Relaxed structures: MoSeTe on In2Se3-tet

In the stack, the two sheets are strained by up to about 3% to share a cell.

The stack (In6Mo4Se13Te4), relaxed in r2SCAN+rVV10:
27
Lattice="6.9166 0 0 3.4583 5.99 0 0 0 27.9716" pbc="T T F"
Se 0 0.001 6.974
Se 3.459 1.997 6.975
Se 6.917 3.993 6.974
In 1.153 1.997 8.305
In 4.612 3.994 8.304
In 8.07 5.989 8.305
Se 5.765 1.997 9.998
Se 9.222 3.995 9.998
Se 5.763 5.988 9.996
In 5.767 1.997 12.508
In 9.22 3.997 12.507
In 5.762 5.987 12.504
Se 0.003 0.001 13.782
Se 3.455 1.994 13.76
Se 6.917 3.995 13.781
Te 3.774 2.169 17.541
Te 7.228 2.164 17.52
Te 5.496 5.165 17.52
Te 8.952 5.16 17.521
Mo 0.308 0.169 19.361
Mo 3.767 0.167 19.367
Mo 2.036 3.165 19.366
Mo 5.503 3.168 19.366
Se 3.769 2.167 20.963
Se 7.226 2.164 20.962
Se 5.495 5.163 20.962
Se 8.955 5.162 20.962
